Relaxed crystal structures

AuHg (P63/mmc), relaxed in r2SCAN:
{"group": "P6_3/mmc", "cell": {"a": 4.408, "c": 5.458}, "sites": [["Au", "2a", 0, 0, 0], ["Hg", "2c", "1/3", "2/3", 0.25]]}

AuZn (P63/mmc), relaxed in r2SCAN:
{"group": "P6_3/mmc", "cell": {"a": 3.953, "c": 5.427}, "sites": [["Au", "2a", 0, 0, 0], ["Zn", "2c", "1/3", "2/3", 0.25]]}
